Relaxed structures: P4/mmm TiAlN2(001) [rock salt (100)] on Fm-3m Cu(111)

10 cells of TiAlN2(001) on 15 of Cu(111), with [3-10] along [3-41]; the film is strained by +0.3% and −3.5% in the plane and +1.6% along its normal. The learned potential PET-MAD placed the film on the substrate, for up to three pairs of terminations. DFT then relaxed up to 6 Å on each side of the interface, with the rest of the substrate held and the rest of the film rigid, and the same atoms of each slab alone.

The interface (30 Al, 90 Cu, 60 N and 30 Ti atoms), relaxed in r2SCAN+rVV10:
210
Lattice="-2.5239 8.7432 0 -8.8338 -2.1858 0 0 0 38.4" pbc="T T F"
Cu -7.571 -1.462 7.531
Cu -8.833 0.724 7.531
Cu -6.309 0.724 7.531
Cu -3.785 0.724 7.531
Cu -1.261 0.724 7.531
Cu -10.095 2.909 7.531
Cu -7.571 2.909 7.531
Cu -5.047 2.909 7.531
Cu -2.523 2.909 7.531
Cu -8.833 5.095 7.531
Cu -6.309 5.095 7.531
Cu -3.785 5.095 7.531
Cu -7.571 7.281 7.531
Cu -5.047 7.281 7.531
Cu -2.523 7.281 7.531
Cu -8.834 -0.734 9.559
Cu -6.31 -0.734 9.559
Cu -3.786 -0.734 9.559
Cu -7.572 1.452 9.559
Cu -5.048 1.452 9.559
Cu -2.524 1.452 9.559
Cu -8.834 3.638 9.559
Cu -6.31 3.638 9.559
Cu -3.786 3.638 9.559
Cu -1.262 3.638 9.559
Cu -10.096 5.823 9.559
Cu -7.572 5.824 9.559
Cu -5.048 5.824 9.559
Cu -2.524 5.824 9.559
Cu -3.786 8.009 9.559
Cu -8.829 -2.184 11.591
Cu -7.567 0.002 11.591
Cu -5.043 0.002 11.591
Cu -2.519 0.002 11.591
Cu -8.829 2.188 11.591
Cu -6.305 2.188 11.591
Cu -3.781 2.188 11.591
Cu -1.257 2.188 11.591
Cu -10.091 4.374 11.591
Cu -7.567 4.374 11.591
Cu -5.043 4.374 11.591
Cu -2.519 4.374 11.591
Cu -8.829 6.559 11.591
Cu -6.305 6.559 11.591
Cu -3.781 6.559 11.591
Cu -7.562 -1.449 13.604
Cu -8.83 0.734 13.607
Cu -6.288 0.737 13.618
Cu -3.763 0.722 13.649
Cu -10.096 2.915 13.618
Cu -7.553 2.922 13.611
Cu -5.025 2.914 13.637
Cu -8.819 5.107 13.606
Cu -6.287 5.106 13.628
Cu -7.549 7.294 13.624
Cu -2.528 7.284 13.638
Cu -1.269 0.721 13.661
Cu -2.527 2.898 13.673
Cu -3.778 5.081 13.665
Cu -5.03 7.272 13.656
Cu -8.824 -0.719 15.619
Cu -6.293 -0.712 15.627
Cu -7.561 1.467 15.615
Cu -8.821 3.649 15.608
Cu -1.255 3.642 15.642
Cu -6.281 3.66 15.637
Cu -10.08 5.839 15.607
Cu -7.551 5.848 15.63
Cu -3.752 -0.728 15.69
Cu -5.013 1.465 15.659
Cu -5.026 5.818 15.726
Cu -2.52 5.822 15.674
Cu -3.791 8.001 15.732
Cu -2.535 1.433 15.787
Cu -3.785 3.62 15.772
Cu -8.776 -2.162 17.643
Cu -6.294 2.201 17.609
Cu -10.042 4.396 17.643
Cu -7.563 4.391 17.617
Cu -8.813 6.587 17.647
Cu -7.535 0.027 17.659
Cu -5.02 0.021 17.655
Cu -8.786 2.207 17.662
Cu -1.207 2.197 17.685
Cu -2.458 4.363 17.732
Cu -6.307 6.583 17.723
Cu -3.705 6.531 17.833
Cu -5.073 4.404 17.852
Cu -2.457 -0.02 17.999
Cu -3.79 2.206 18.01
Ti -6.746 -1.235 20.092
Ti -4.345 0.273 20.129
Ti -8.383 1.152 20.101
Ti -5.989 2.691 20.061
Ti -10.017 3.55 20.078
Ti -7.63 5.112 20.056
Ti -5.224 6.617 20.149
Ti -2.821 8.154 20.095
Ti -1.936 1.829 20.159
Ti -3.579 4.231 20.165
N -8.751 -0.803 20.442
N -2.322 -0.146 20.375
N -6.366 0.722 20.434
N -3.965 2.25 20.373
N -8.003 3.13 20.422
N -1.56 3.797 20.443
N -5.607 4.645 20.405
N -9.637 5.532 20.427
N -3.203 6.201 20.412
N -7.249 7.05 20.434
Al -8.746 -0.809 22.375
Al -2.32 -0.149 22.362
Al -6.365 0.728 22.366
Al -3.973 2.254 22.359
Al -7.999 3.132 22.354
Al -1.554 3.792 22.381
N -3.588 4.222 22.449
Al -5.616 4.652 22.362
Al -9.634 5.529 22.358
Al -3.197 6.197 22.37
N -5.222 6.627 22.449
Al -7.252 7.057 22.372
N -6.736 -1.246 22.47
N -4.334 0.288 22.453
N -8.379 1.165 22.469
N -1.951 1.817 22.452
N -5.974 2.689 22.466
N -10.022 3.573 22.47
N -7.617 5.09 22.473
N -2.834 8.16 22.463
Ti -6.737 -1.243 24.546
Ti -4.34 0.289 24.548
Ti -8.378 1.163 24.545
Ti -1.944 1.817 24.545
Ti -10.02 3.568 24.548
Ti -3.586 4.222 24.544
Ti -7.619 5.095 24.549
Ti -5.223 6.627 24.545
Ti -2.828 8.156 24.548
N -8.758 -0.805 24.606
N -2.322 -0.149 24.606
N -6.359 0.725 24.609
N -3.962 2.255 24.607
Ti -5.98 2.693 24.551
N -8 3.13 24.615
N -1.565 3.785 24.602
N -5.602 4.66 24.608
N -9.64 5.534 24.614
N -3.205 6.189 24.605
N -7.242 7.064 24.605
N -6.738 -1.242 26.703
Al -8.757 -0.805 26.703
Al -2.321 -0.149 26.703
N -4.34 0.288 26.703
Al -6.36 0.725 26.703
N -8.379 1.162 26.703
N -1.943 1.818 26.703
Al -3.962 2.255 26.703
N -5.981 2.692 26.703
Al -8 3.129 26.703
N -10.019 3.567 26.703
Al -1.564 3.785 26.703
N -3.583 4.222 26.703
Al -5.602 4.66 26.703
N -7.622 5.097 26.703
Al -9.641 5.534 26.703
Al -3.205 6.19 26.703
N -5.224 6.627 26.703
Al -7.243 7.064 26.703
N -2.826 8.157 26.703
Ti -6.739 -1.243 28.812
N -8.758 -0.806 28.809
N -2.321 -0.15 28.809
Ti -4.341 0.287 28.812
N -6.36 0.724 28.809
Ti -8.379 1.161 28.812
Ti -1.943 1.817 28.812
N -3.962 2.254 28.809
Ti -5.982 2.691 28.812
N -8 3.128 28.809
Ti -10.02 3.566 28.812
N -1.564 3.784 28.809
Ti -3.584 4.221 28.812
N -5.603 4.659 28.809
Ti -7.622 5.096 28.812
N -9.641 5.533 28.809
N -3.205 6.189 28.809
Ti -5.224 6.626 28.812
N -7.243 7.063 28.809
Ti -2.827 8.156 28.812
Al -8.759 -0.803 30.912
Al -2.323 -0.147 30.912
Al -6.361 0.727 30.912
Al -3.963 2.257 30.912
Al -8.002 3.132 30.912
Al -1.566 3.787 30.912
Al -5.604 4.662 30.912
Al -9.642 5.536 30.912
Al -3.206 6.192 30.912
Al -7.245 7.066 30.912
N -6.743 -1.243 30.999
N -4.346 0.287 30.999
N -8.384 1.162 30.999
N -1.948 1.817 30.999
N -5.986 2.692 30.999
N -10.024 3.566 30.999
N -3.588 4.222 30.999
N -7.627 5.096 30.999
N -5.229 6.626 30.999
N -2.831 8.156 30.999

The strained slab of P4/mmm TiAlN2(001) [rock salt (100)] alone (30 Al, 60 N and 30 Ti atoms), relaxed in r2SCAN+rVV10:
120
Lattice="-2.5239 8.7432 0 -8.8338 -2.1858 0 0 0 24" pbc="T T F"
Ti -6.735 -1.237 6.721
N -8.754 -0.8 6.655
N -2.318 -0.145 6.655
Ti -4.337 0.293 6.721
N -6.356 0.73 6.655
Ti -8.375 1.167 6.721
Ti -1.939 1.823 6.721
N -3.958 2.26 6.655
Ti -5.978 2.697 6.721
N -7.997 3.134 6.655
Ti -10.016 3.571 6.721
N -1.561 3.79 6.655
Ti -3.58 4.227 6.721
N -5.599 4.664 6.655
Ti -7.618 5.101 6.721
N -9.637 5.539 6.655
N -3.201 6.194 6.655
Ti -5.22 6.631 6.721
N -7.239 7.069 6.655
Ti -2.823 8.162 6.721
N -6.734 -1.237 8.764
Al -8.754 -0.8 8.782
Al -2.318 -0.144 8.781
N -4.337 0.293 8.764
Al -6.356 0.73 8.782
N -8.375 1.167 8.764
N -1.939 1.823 8.764
Al -3.958 2.26 8.782
N -5.977 2.697 8.764
Al -7.996 3.134 8.782
N -10.015 3.572 8.764
Al -1.56 3.79 8.782
N -3.58 4.227 8.764
Al -5.599 4.665 8.782
N -7.618 5.101 8.764
Al -9.637 5.539 8.782
Al -3.201 6.194 8.782
N -5.22 6.632 8.764
Al -7.239 7.069 8.782
N -2.823 8.162 8.764
Ti -6.734 -1.237 10.884
N -8.753 -0.8 10.879
N -2.317 -0.144 10.879
Ti -4.336 0.293 10.884
N -6.355 0.73 10.879
Ti -8.375 1.167 10.884
Ti -1.938 1.823 10.884
N -3.958 2.26 10.879
Ti -5.977 2.698 10.884
N -7.996 3.135 10.879
Ti -10.015 3.572 10.884
N -1.56 3.79 10.879
Ti -3.579 4.228 10.884
N -5.598 4.665 10.879
Ti -7.617 5.102 10.884
N -9.637 5.539 10.879
N -3.2 6.195 10.879
Ti -5.22 6.632 10.884
N -7.239 7.069 10.879
Ti -2.822 8.162 10.884
N -6.734 -1.237 13.002
Al -8.753 -0.8 13.002
Al -2.317 -0.144 13.002
N -4.336 0.293 13.002
Al -6.355 0.731 13.002
N -8.374 1.168 13.002
N -1.938 1.824 13.002
Al -3.957 2.261 13.002
N -5.976 2.698 13.002
Al -7.995 3.135 13.002
N -10.015 3.572 13.002
Al -1.559 3.791 13.002
N -3.579 4.228 13.002
Al -5.598 4.665 13.002
N -7.617 5.102 13.002
Al -9.636 5.539 13.002
Al -3.2 6.195 13.002
N -5.219 6.632 13.002
Al -7.238 7.069 13.002
N -2.821 8.162 13.002
Ti -6.734 -1.238 15.11
N -8.753 -0.801 15.108
N -2.317 -0.145 15.108
Ti -4.337 0.292 15.11
N -6.355 0.729 15.108
Ti -8.375 1.167 15.11
Ti -1.939 1.823 15.11
N -3.957 2.26 15.108
Ti -5.977 2.697 15.11
N -7.996 3.134 15.108
Ti -10.015 3.571 15.11
N -1.56 3.79 15.108
Ti -3.579 4.227 15.11
N -5.598 4.664 15.108
Ti -7.618 5.101 15.11
N -9.636 5.538 15.108
N -3.2 6.194 15.108
Ti -5.22 6.631 15.11
N -7.239 7.068 15.108
Ti -2.822 8.161 15.11
Al -8.754 -0.797 17.211
Al -2.318 -0.142 17.211
Al -6.356 0.733 17.211
Al -3.959 2.263 17.211
Al -7.997 3.137 17.211
Al -1.561 3.793 17.211
Al -5.599 4.667 17.211
Al -9.638 5.542 17.211
Al -3.202 6.197 17.211
Al -7.24 7.072 17.211
N -6.739 -1.237 17.298
N -4.341 0.293 17.298
N -8.379 1.167 17.298
N -1.943 1.823 17.298
N -5.982 2.697 17.298
N -10.02 3.572 17.298
N -3.584 4.227 17.298
N -7.622 5.102 17.298
N -5.224 6.632 17.298
N -2.827 8.162 17.298

The interface (30 Al, 90 Cu, 60 N and 30 Ti atoms), relaxed in r2SCAN+rVV10:
210
Lattice="-2.5239 8.7432 0 -8.8338 -2.1858 0 0 0 38.4" pbc="T T F"
Cu -7.571 -1.462 7.543
Cu -8.833 0.724 7.543
Cu -6.309 0.724 7.543
Cu -3.785 0.724 7.543
Cu -1.261 0.724 7.543
Cu -10.095 2.909 7.543
Cu -7.571 2.909 7.543
Cu -5.047 2.909 7.543
Cu -2.523 2.909 7.543
Cu -8.833 5.095 7.543
Cu -6.309 5.095 7.543
Cu -3.785 5.095 7.543
Cu -7.571 7.281 7.543
Cu -5.047 7.281 7.543
Cu -2.523 7.281 7.543
Cu -8.834 -0.734 9.57
Cu -6.31 -0.734 9.57
Cu -3.786 -0.734 9.57
Cu -7.572 1.452 9.57
Cu -5.048 1.452 9.57
Cu -2.524 1.452 9.57
Cu -8.834 3.638 9.57
Cu -6.31 3.638 9.57
Cu -3.786 3.638 9.57
Cu -1.262 3.638 9.57
Cu -10.096 5.823 9.57
Cu -7.572 5.824 9.57
Cu -5.048 5.824 9.57
Cu -2.524 5.824 9.57
Cu -3.786 8.009 9.57
Cu -8.829 -2.184 11.603
Cu -7.567 0.002 11.603
Cu -5.043 0.002 11.603
Cu -2.519 0.002 11.603
Cu -8.829 2.188 11.603
Cu -6.305 2.188 11.603
Cu -3.781 2.188 11.603
Cu -1.257 2.188 11.603
Cu -10.091 4.374 11.603
Cu -7.567 4.374 11.603
Cu -5.043 4.374 11.603
Cu -2.519 4.374 11.603
Cu -8.829 6.559 11.603
Cu -6.305 6.559 11.603
Cu -3.781 6.559 11.603
Cu -7.554 -1.445 13.632
Cu -8.819 0.741 13.63
Cu -1.254 0.736 13.619
Cu -10.082 2.925 13.626
Cu -7.55 2.914 13.644
Cu -2.519 2.919 13.62
Cu -8.814 5.107 13.636
Cu -3.785 5.102 13.626
Cu -5.052 7.286 13.64
Cu -2.513 7.295 13.621
Cu -6.29 0.722 13.654
Cu -3.792 0.725 13.66
Cu -5.052 2.904 13.673
Cu -6.306 5.086 13.672
Cu -7.559 7.274 13.663
Cu -8.825 -0.712 15.639
Cu -2.519 1.463 15.633
Cu -3.784 3.646 15.648
Cu -8.811 3.653 15.642
Cu -1.257 3.653 15.639
Cu -10.079 5.846 15.635
Cu -2.519 5.832 15.631
Cu -3.779 8.018 15.627
Cu -6.284 -0.739 15.695
Cu -3.792 -0.735 15.713
Cu -7.546 1.457 15.663
Cu -7.556 5.809 15.731
Cu -5.049 5.827 15.672
Cu -5.057 1.441 15.757
Cu -6.31 3.62 15.763
Cu -8.815 -2.166 17.643
Cu -8.815 2.2 17.62
Cu -10.081 4.393 17.611
Cu -7.553 0.001 17.665
Cu -2.485 0.001 17.668
Cu -3.748 2.193 17.69
Cu -1.238 2.201 17.683
Cu -5.017 4.385 17.733
Cu -2.495 4.381 17.692
Cu -8.822 6.549 17.746
Cu -3.752 6.56 17.674
Cu -6.284 6.57 17.8
Cu -5.025 0.005 17.9
Cu -6.296 2.184 17.938
Cu -7.564 4.365 17.858
Al -0.435 0.833 19.98
Al -8.48 2.563 20.05
Al -2.053 3.2 19.983
Al -10.146 4.992 20.011
Al -3.673 5.577 20.005
Al -5.318 7.988 20.049
Al -6.826 0.137 20.062
Al -4.438 1.667 20.077
Al -6.074 4.079 20.078
Al -7.709 6.474 20.064
N -4.823 -0.286 20.435
N -8.854 0.582 20.433
N -2.423 1.233 20.437
N -6.454 2.108 20.431
N -4.067 3.643 20.447
N -8.085 4.505 20.433
N -1.665 5.174 20.427
N -5.712 6.055 20.444
N -9.726 6.913 20.437
N -3.307 7.573 20.427
Ti -4.817 -0.295 22.445
Ti -8.86 0.579 22.426
Ti -2.419 1.238 22.438
Ti -6.458 2.11 22.441
Ti -4.058 3.642 22.449
Ti -8.101 4.515 22.435
Ti -1.667 5.171 22.42
Ti -5.699 6.045 22.449
Ti -9.742 6.918 22.431
Ti -3.304 7.576 22.422
N -6.84 0.141 22.619
N -0.401 0.8 22.632
N -4.438 1.674 22.616
N -8.481 2.547 22.619
N -2.04 3.205 22.633
N -6.08 4.078 22.618
N -10.12 4.952 22.625
N -3.68 5.61 22.629
N -7.722 6.481 22.622
N -5.321 8.013 22.62
Al -6.841 0.143 24.638
Al -0.401 0.799 24.639
Al -4.438 1.673 24.64
Al -8.482 2.548 24.636
Al -2.039 3.204 24.641
Al -6.081 4.078 24.64
Al -10.121 4.951 24.637
Al -3.678 5.61 24.641
Al -7.723 6.482 24.639
Al -5.319 8.013 24.64
N -4.818 -0.293 24.7
N -8.855 0.581 24.705
N -2.422 1.236 24.705
N -6.459 2.11 24.698
N -4.062 3.641 24.704
N -8.098 4.513 24.701
N -1.663 5.171 24.706
N -5.703 6.046 24.703
N -9.739 6.918 24.704
N -3.304 7.576 24.706
Ti -4.818 -0.294 26.812
N -6.837 0.143 26.812
Ti -8.856 0.581 26.812
N -0.401 0.799 26.812
Ti -2.42 1.236 26.812
N -4.439 1.674 26.812
Ti -6.459 2.111 26.812
N -8.478 2.548 26.812
N -2.042 3.204 26.812
Ti -4.061 3.641 26.812
N -6.08 4.078 26.812
Ti -8.099 4.515 26.812
N -10.118 4.952 26.812
Ti -1.663 5.171 26.812
N -3.682 5.608 26.812
Ti -5.702 6.045 26.812
N -7.721 6.482 26.812
Ti -9.74 6.919 26.812
Ti -3.304 7.575 26.812
N -5.323 8.012 26.812
N -4.82 -0.294 28.913
Al -6.837 0.144 28.913
N -8.858 0.58 28.913
Al -0.401 0.8 28.913
N -2.422 1.236 28.913
Al -4.44 1.674 28.913
N -6.46 2.111 28.913
Al -8.478 2.548 28.913
Al -2.042 3.204 28.913
N -4.062 3.641 28.913
Al -6.08 4.078 28.913
N -8.101 4.515 28.913
Al -10.119 4.953 28.913
N -1.665 5.171 28.913
Al -3.682 5.608 28.913
N -5.703 6.045 28.913
Al -7.721 6.483 28.913
N -9.741 6.919 28.913
N -3.305 7.575 28.913
Al -5.323 8.013 28.913
Ti -4.821 -0.295 30.941
Ti -8.859 0.579 30.941
Ti -2.423 1.235 30.941
Ti -6.461 2.109 30.941
Ti -4.064 3.639 30.941
Ti -8.102 4.514 30.941
Ti -1.666 5.17 30.941
Ti -5.704 6.044 30.941
Ti -9.742 6.918 30.941
Ti -3.306 7.574 30.941
N -6.839 0.142 31.003
N -0.403 0.798 31.003
N -4.441 1.672 31.003
N -8.48 2.547 31.003
N -2.044 3.202 31.003
N -6.082 4.077 31.003
N -10.12 4.951 31.003
N -3.684 5.607 31.003
N -7.723 6.481 31.003
N -5.325 8.011 31.003

The strained slab of P4/mmm TiAlN2(001) [rock salt (100)] alone (30 Al, 60 N and 30 Ti atoms), relaxed in r2SCAN+rVV10:
120
Lattice="-2.5239 8.7432 0 -8.8338 -2.1858 0 0 0 24" pbc="T T F"
N -4.816 -0.294 6.669
N -8.854 0.58 6.669
N -2.418 1.236 6.669
N -6.456 2.11 6.669
N -4.059 3.64 6.669
N -8.097 4.515 6.669
N -1.661 5.17 6.669
N -5.699 6.045 6.669
N -9.737 6.919 6.669
N -3.301 7.575 6.669
Al -6.835 0.143 6.772
Al -0.399 0.799 6.772
Al -4.437 1.673 6.772
Al -8.475 2.547 6.772
Al -2.039 3.203 6.772
Al -6.078 4.077 6.772
Al -10.116 4.952 6.772
Al -3.68 5.608 6.772
Al -7.718 6.482 6.772
Al -5.321 8.012 6.772
Ti -4.816 -0.294 8.859
N -6.835 0.143 8.852
Ti -8.854 0.58 8.859
N -0.399 0.799 8.852
Ti -2.418 1.236 8.859
N -4.437 1.673 8.852
Ti -6.456 2.11 8.859
N -8.475 2.547 8.852
N -2.039 3.203 8.852
Ti -4.059 3.64 8.859
N -6.078 4.078 8.852
Ti -8.097 4.515 8.859
N -10.116 4.952 8.852
Ti -1.661 5.17 8.859
N -3.68 5.608 8.852
Ti -5.699 6.045 8.859
N -7.718 6.482 8.852
Ti -9.737 6.919 8.859
Ti -3.301 7.575 8.859
N -5.321 8.012 8.852
N -4.816 -0.294 10.982
Al -6.835 0.143 10.979
N -8.854 0.58 10.982
Al -0.399 0.799 10.979
N -2.418 1.236 10.982
Al -4.437 1.673 10.979
N -6.456 2.11 10.982
Al -8.475 2.547 10.979
Al -2.039 3.203 10.979
N -4.058 3.64 10.982
Al -6.078 4.078 10.979
N -8.097 4.515 10.982
Al -10.116 4.952 10.979
N -1.661 5.17 10.982
Al -3.68 5.608 10.979
N -5.699 6.045 10.982
Al -7.718 6.482 10.979
N -9.737 6.919 10.982
N -3.301 7.575 10.982
Al -5.32 8.012 10.979
Ti -4.815 -0.294 13.103
N -6.835 0.143 13.103
Ti -8.854 0.58 13.103
N -0.399 0.799 13.103
Ti -2.418 1.236 13.103
N -4.437 1.673 13.103
Ti -6.456 2.11 13.103
N -8.475 2.548 13.103
N -2.039 3.203 13.103
Ti -4.058 3.64 13.103
N -6.077 4.078 13.103
Ti -8.097 4.515 13.103
N -10.116 4.952 13.103
Ti -1.661 5.17 13.103
N -3.68 5.608 13.103
Ti -5.699 6.045 13.103
N -7.718 6.482 13.103
Ti -9.737 6.919 13.103
Ti -3.301 7.575 13.103
N -5.32 8.012 13.103
N -4.817 -0.294 15.204
Al -6.835 0.144 15.204
N -8.855 0.58 15.204
Al -0.399 0.799 15.204
N -2.419 1.236 15.204
Al -4.437 1.674 15.204
N -6.457 2.11 15.204
Al -8.475 2.548 15.204
Al -2.039 3.204 15.204
N -4.06 3.64 15.204
Al -6.078 4.078 15.204
N -8.098 4.515 15.204
Al -10.116 4.952 15.204
N -1.662 5.17 15.204
Al -3.68 5.608 15.204
N -5.7 6.045 15.204
Al -7.718 6.482 15.204
N -9.738 6.919 15.204
N -3.302 7.575 15.204
Al -5.32 8.013 15.204
Ti -4.818 -0.295 17.232
Ti -8.856 0.579 17.232
Ti -2.42 1.235 17.232
Ti -6.459 2.109 17.232
Ti -4.061 3.639 17.232
Ti -8.099 4.513 17.232
Ti -1.663 5.169 17.232
Ti -5.701 6.044 17.232
Ti -9.74 6.918 17.232
Ti -3.304 7.574 17.232
N -6.836 0.142 17.294
N -0.4 0.798 17.294
N -4.439 1.672 17.294
N -8.477 2.546 17.294
N -2.041 3.202 17.294
N -6.079 4.076 17.294
N -10.118 4.951 17.294
N -3.682 5.606 17.294
N -7.72 6.481 17.294
N -5.322 8.011 17.294
